Relaxed structures: P-6m2 WC(10-10) on I41/amd Mo2N(101)

9 cells of WC(10-10) on 4 of Mo2N(101), with [0001] along [010]; the film is strained by +3.1% and +0.1% in the plane and −0.8% along its normal. The learned potential PET-MAD placed the film on the substrate, for up to three pairs of terminations. DFT then relaxed up to 6 Å on each side of the interface, with the rest of the substrate held and the rest of the film rigid, and the same atoms of each slab alone.

The interface (45 C, 64 Mo, 32 N and 45 W atoms), relaxed in r2SCAN+rVV10:
186
Lattice="-8.5105 0 0 0 -8.9848 0 0 0 40.32" pbc="T T F"
N -6.391 -7.012 7.102
N -2.135 -7.012 7.102
N -4.263 -2.519 7.102
N -0.008 -2.519 7.102
Mo -4.26 -7.013 7.327
Mo -0.005 -7.013 7.327
Mo -6.388 -2.521 7.327
Mo -2.133 -2.521 7.327
N -4.262 -8.851 7.978
N -0.007 -8.851 7.978
N -6.389 -4.358 7.978
N -2.134 -4.358 7.978
Mo -6.386 -8.771 8.144
Mo -2.131 -8.771 8.144
Mo -4.259 -4.278 8.144
Mo -0.004 -4.278 8.144
Mo -6.38 -6.101 8.977
Mo -2.125 -6.101 8.977
Mo -8.508 -1.609 8.977
Mo -4.253 -1.609 8.977
Mo -4.256 -7.703 9.853
Mo -0.001 -7.703 9.853
Mo -6.384 -3.211 9.853
Mo -2.129 -3.211 9.853
Mo -4.256 -4.884 10.782
Mo 0 -4.884 10.782
Mo -6.383 -0.392 10.782
Mo -2.128 -0.392 10.782
N -6.389 -5.039 10.876
N -2.134 -5.039 10.876
N -4.261 -0.547 10.876
N -0.006 -0.547 10.876
Mo -6.383 -6.878 11.839
Mo -2.128 -6.878 11.839
N -4.259 -6.771 11.757
N -0.004 -6.771 11.757
Mo -4.255 -2.386 11.839
Mo 0 -2.386 11.839
N -6.387 -2.279 11.757
N -2.132 -2.279 11.757
Mo -4.255 -8.621 12.776
Mo 0 -8.621 12.776
Mo -6.383 -4.128 12.776
Mo -2.128 -4.128 12.776
Mo -4.255 -5.675 13.608
Mo 0 -5.675 13.608
Mo -6.383 -1.183 13.608
Mo -2.128 -1.183 13.608
Mo -6.383 -7.417 14.545
Mo -2.128 -7.417 14.545
Mo -4.255 -2.925 14.545
Mo 0 -2.925 14.545
N -4.255 -7.515 14.597
N 0 -7.515 14.597
N -6.383 -3.023 14.597
N -2.128 -3.023 14.597
N -4.255 -4.765 15.534
N 0 -4.765 15.534
N -6.383 -0.273 15.534
N -2.128 -0.273 15.534
Mo -6.383 -4.863 15.587
Mo -2.128 -4.863 15.587
Mo -4.255 -0.371 15.587
Mo 0 -0.371 15.587
Mo -4.255 -6.595 16.527
Mo 0 -6.593 16.582
Mo -6.382 -2.12 16.558
Mo -2.127 -2.12 16.558
Mo -6.383 -8.138 17.354
Mo -2.128 -8.139 17.354
Mo 0 -3.672 17.361
Mo -4.255 -3.631 17.354
N -4.255 -5.44 18.25
Mo -4.255 -0.992 18.224
Mo 0 -1.039 18.192
Mo -6.386 -5.488 18.261
Mo -2.125 -5.488 18.26
N 0 -5.47 18.326
N -6.391 -0.976 18.273
N -2.119 -0.977 18.273
Mo -4.255 -7.292 19.137
N -6.388 -7.345 19.33
N -2.122 -7.344 19.33
Mo 0 -7.309 19.317
Mo -6.438 -2.801 19.272
N -4.255 -2.845 19.303
Mo -2.073 -2.801 19.272
N 0 -2.812 19.576
Mo -6.154 -8.797 20.843
Mo -2.357 -8.797 20.843
Mo 0 -4.571 20.78
Mo -6.146 -5.93 20.946
Mo -2.365 -5.929 20.945
Mo -4.256 -4.252 20.862
Mo -4.255 -1.512 20.947
Mo -0.001 -1.131 20.956
C -5.743 -7.442 22.488
C -2.768 -7.442 22.488
C -5.644 -4.467 22.577
C -2.867 -4.467 22.577
C -5.663 -1.366 22.585
C -2.849 -1.366 22.585
C 0 -4.379 22.734
C 0 -7.407 22.879
C 0 -1.466 22.858
W -4.255 -2.941 23.339
W -7.1 -8.907 23.43
W -4.255 -8.898 23.351
W -1.411 -8.907 23.43
W -7.11 -5.916 23.431
W -4.256 -5.945 23.357
W -1.401 -5.916 23.431
W -7.087 -2.926 23.391
W -1.424 -2.926 23.391
C -5.673 -2.929 25.039
C -2.838 -2.929 25.038
C -5.665 -8.911 25.064
C -2.846 -8.911 25.064
C 0 -8.916 25.125
C -5.664 -5.928 25.06
C -2.847 -5.928 25.06
C 0 -5.917 25.13
C 0 -2.932 25.075
W -7.086 -7.418 25.901
W -4.256 -7.419 25.876
W -1.425 -7.418 25.901
W -7.088 -4.422 25.889
W -4.256 -4.432 25.875
W -1.423 -4.422 25.889
W -7.087 -1.433 25.887
W -4.256 -1.423 25.873
W -1.424 -1.433 25.887
C -5.674 -7.419 27.558
C -2.837 -7.419 27.558
C 0 -7.419 27.558
C -5.674 -4.424 27.558
C -2.837 -4.424 27.558
C 0 -4.424 27.558
C -5.674 -1.429 27.558
C -2.837 -1.429 27.558
C 0 -1.429 27.558
W -7.093 -8.917 28.381
W -4.256 -8.917 28.381
W -1.419 -8.917 28.381
W -7.093 -5.922 28.381
W -4.256 -5.922 28.381
W -1.419 -5.922 28.381
W -7.093 -2.927 28.381
W -4.256 -2.927 28.381
W -1.419 -2.927 28.381
C -5.678 -8.916 30.048
C -2.842 -8.916 30.048
C -0.005 -8.916 30.048
C -5.678 -5.921 30.048
C -2.842 -5.921 30.048
C -0.005 -5.921 30.048
C -5.678 -2.926 30.048
C -2.842 -2.926 30.048
C -0.005 -2.926 30.048
W -7.094 -7.42 30.891
W -4.257 -7.42 30.891
W -1.421 -7.42 30.891
W -7.094 -4.425 30.891
W -4.257 -4.425 30.891
W -1.421 -4.425 30.891
W -7.094 -1.43 30.891
W -4.257 -1.43 30.891
W -1.421 -1.43 30.891
C -5.678 -7.42 32.596
C -2.841 -7.42 32.596
C -0.004 -7.42 32.596
C -5.678 -4.425 32.596
C -2.841 -4.425 32.596
C -0.004 -4.425 32.596
C -5.678 -1.43 32.596
C -2.841 -1.43 32.596
C -0.004 -1.43 32.596
W -7.096 -8.918 33.283
W -4.259 -8.918 33.283
W -1.422 -8.918 33.283
W -7.096 -5.923 33.283
W -4.259 -5.923 33.283
W -1.422 -5.923 33.283
W -7.096 -2.929 33.283
W -4.259 -2.929 33.283
W -1.422 -2.929 33.283

The strained slab of P-6m2 WC(10-10) alone (45 C and 45 W atoms), relaxed in r2SCAN+rVV10:
90
Lattice="-8.5105 0 0 0 -8.9848 0 0 0 24" pbc="T T F"
C -8.503 -7.629 6.763
C -5.666 -7.629 6.763
C -2.829 -7.629 6.763
C -8.503 -4.634 6.763
C -5.666 -4.634 6.763
C -2.829 -4.634 6.763
C -8.503 -1.639 6.763
C -5.666 -1.639 6.763
C -2.829 -1.639 6.763
W -7.085 -6.131 7.337
W -4.248 -6.132 7.336
W -1.411 -6.131 7.337
W -7.085 -3.137 7.337
W -4.248 -3.137 7.337
W -1.411 -3.137 7.337
W -7.085 -0.142 7.336
W -4.248 -0.142 7.337
W -1.411 -0.142 7.336
C -8.503 -6.132 9.043
C -5.666 -6.132 9.043
C -2.829 -6.132 9.043
C -8.503 -3.137 9.043
C -5.666 -3.137 9.043
C -2.829 -3.137 9.043
C -8.503 -0.142 9.043
C -5.666 -0.142 9.043
C -2.829 -0.142 9.043
W -7.085 -7.629 9.847
W -4.248 -7.629 9.847
W -1.411 -7.629 9.847
W -7.085 -4.634 9.847
W -4.248 -4.634 9.847
W -1.411 -4.634 9.847
W -7.085 -1.639 9.847
W -4.248 -1.639 9.847
W -1.411 -1.639 9.847
C -8.503 -7.629 11.518
C -5.667 -7.629 11.518
C -2.83 -7.629 11.518
C -8.503 -4.634 11.518
C -5.667 -4.634 11.518
C -2.83 -4.634 11.518
C -8.503 -1.639 11.518
C -5.667 -1.639 11.518
C -2.83 -1.639 11.518
W -7.085 -6.132 12.341
W -4.248 -6.132 12.341
W -1.411 -6.132 12.341
W -7.085 -3.137 12.341
W -4.248 -3.137 12.341
W -1.411 -3.137 12.341
W -7.085 -0.142 12.341
W -4.248 -0.142 12.341
W -1.411 -0.142 12.341
C -8.508 -6.131 14.008
C -5.671 -6.131 14.008
C -2.834 -6.131 14.008
C -8.508 -3.136 14.008
C -5.671 -3.136 14.008
C -2.834 -3.136 14.008
C -8.508 -0.141 14.008
C -5.671 -0.141 14.008
C -2.834 -0.141 14.008
W -7.087 -7.629 14.852
W -4.25 -7.629 14.852
W -1.413 -7.629 14.852
W -7.087 -4.634 14.852
W -4.25 -4.634 14.852
W -1.413 -4.634 14.852
W -7.087 -1.639 14.852
W -4.25 -1.639 14.852
W -1.413 -1.639 14.852
C -8.507 -7.629 16.556
C -5.67 -7.629 16.556
C -2.833 -7.629 16.556
C -8.507 -4.634 16.556
C -5.67 -4.634 16.556
C -2.833 -4.634 16.556
C -8.507 -1.639 16.556
C -5.67 -1.639 16.556
C -2.833 -1.639 16.556
W -7.088 -6.133 17.244
W -4.251 -6.133 17.244
W -1.414 -6.133 17.244
W -7.088 -3.138 17.244
W -4.251 -3.138 17.244
W -1.414 -3.138 17.244
W -7.088 -0.143 17.244
W -4.251 -0.143 17.244
W -1.414 -0.143 17.244
